Relaxed structures: I41/a CaMoO4(001) on C2/c GdNbO4(010)

1 cell of CaMoO4(001) on 1 of GdNbO4(010), with [010] along [001]; the film is strained by +4.3% and −4.4% in the plane and +0.2% along its normal. The learned potential PET-MAD placed the film on the substrate, for up to three pairs of terminations. DFT then relaxed up to 6 Å on each side of the interface, with the rest of the substrate held and the rest of the film rigid, and the same atoms of each slab alone.

The interface (7 Ca, 8 Gd, 7 Mo, 8 Nb and 60 O atoms), relaxed in r2SCAN+rVV10:
90
Lattice="5.095 0 0 0.3977 5.3099 0 0 0 56" pbc="T T F"
O 2.804 1.103 7.577
O 5.243 4.219 7.578
Nb 3.821 0.003 8.623
Gd 1.473 2.656 8.565
O 5.049 1.275 9.444
O 2.996 4.035 9.439
O 2.444 1.322 10.255
O 0.505 3.988 10.255
Nb 1.273 0.002 11.026
Gd 4.022 2.656 11.269
O 5.151 0.846 12.144
O 2.889 4.465 12.142
O 2.666 1.815 13.018
O 0.279 3.495 13.018
Gd 3.821 0 13.914
Nb 1.473 2.655 14.16
O 0.322 1.356 14.981
O 2.623 3.954 14.981
O 2.869 1.356 15.686
O 5.171 3.954 15.686
Nb 4.02 2.655 16.507
Gd 1.274 0 16.753
O 5.214 1.815 17.648
O 2.826 3.495 17.648
O 2.628 0.84 18.526
O 5.413 4.47 18.526
Gd 1.473 2.655 19.421
Nb 3.821 0 19.667
O 4.972 1.299 20.488
O 3.068 4.011 20.488
O 2.425 1.299 21.193
O 0.521 4.011 21.193
Nb 1.274 0 22.014
Gd 4.02 2.655 22.261
O 0.08 0.84 23.156
O 2.865 4.47 23.156
O 2.661 1.812 24.03
O 0.285 3.497 24.031
Gd 4.219 5.309 24.918
Nb 1.473 2.654 25.186
O 0.277 1.352 25.982
O 2.669 3.956 25.983
O 2.763 1.434 26.687
O 5.278 3.874 26.687
Nb 4.02 2.654 27.51
Gd 1.672 5.309 27.722
O 4.802 1.432 28.654
O 3.239 3.875 28.654
O 2.189 1.325 29.525
O 0.758 3.981 29.526
Mo 1.472 2.652 30.479
Ca 4.22 5.308 30.474
O 0.194 1.913 31.453
O 2.751 3.389 31.454
O 2.576 0.743 32.36
O 0.371 4.557 32.358
Ca 4.019 2.649 33.328
Mo 1.672 5.305 33.309
O 0.565 1.29 34.293
O 2.38 4.01 34.295
O 3.091 1.252 35.181
O 4.947 4.046 35.177
Ca 1.472 2.649 36.154
Mo 4.218 5.303 36.192
O 5.11 0.795 37.129
O 2.938 4.49 37.136
O 2.74 1.837 38.004
O 5.308 3.45 38.008
Mo 4.019 2.649 38.949
Ca 1.672 5.303 38.986
O 4.749 1.391 39.963
O 3.291 3.908 39.96
O 2.201 1.391 40.842
O 0.743 3.907 40.845
Ca 4.219 5.304 41.818
Mo 1.472 2.648 41.856
O 0.192 1.835 42.8
O 2.762 3.45 42.793
O 2.573 0.786 43.688
O 0.377 4.503 43.685
Mo 1.67 5.305 44.613
Ca 4.02 2.648 44.67
O 0.526 1.247 45.621
O 2.413 4.048 45.618
O 3.045 1.323 46.543
O 4.989 3.968 46.546
Ca 1.471 2.648 47.432
Mo 4.21 5.298 47.476
O 5.018 0.808 48.444
O 2.996 4.477 48.436

The strained slab of I41/a CaMoO4(001) alone (7 Ca, 7 Mo and 28 O atoms), relaxed in r2SCAN+rVV10:
42
Lattice="5.095 0 0 0.3977 5.3099 0 0 0 32" pbc="T T F"
O 2.298 1.48 6.544
O 0.643 3.82 6.543
Mo 1.471 2.65 7.543
Ca 4.217 5.302 7.586
O 0.162 1.749 8.417
O 2.786 3.543 8.414
O 2.577 0.833 9.378
O 0.374 4.457 9.372
Ca 4.019 2.647 10.288
Mo 1.672 5.302 10.272
O 0.551 1.255 11.274
O 2.393 4.039 11.276
O 3.092 1.25 12.194
O 4.948 4.044 12.19
Ca 1.473 2.646 13.166
Mo 4.219 5.3 13.205
O 5.111 0.792 14.142
O 2.938 4.488 14.149
O 2.74 1.834 15.017
O 5.308 3.448 15.021
Mo 4.02 2.646 15.961
Ca 1.673 5.3 15.999
O 4.749 1.389 16.975
O 3.291 3.906 16.973
O 2.201 1.389 17.854
O 0.743 3.904 17.858
Ca 4.219 5.301 18.83
Mo 1.473 2.645 18.869
O 0.192 1.833 19.813
O 2.762 3.447 19.806
O 2.574 0.784 20.7
O 0.377 4.5 20.698
Mo 1.671 5.303 21.625
Ca 4.02 2.646 21.683
O 0.526 1.244 22.634
O 2.413 4.046 22.631
O 3.045 1.32 23.556
O 4.989 3.965 23.558
Ca 1.471 2.646 24.445
Mo 4.21 5.296 24.489
O 2.996 4.474 25.449
O 5.018 0.806 25.457
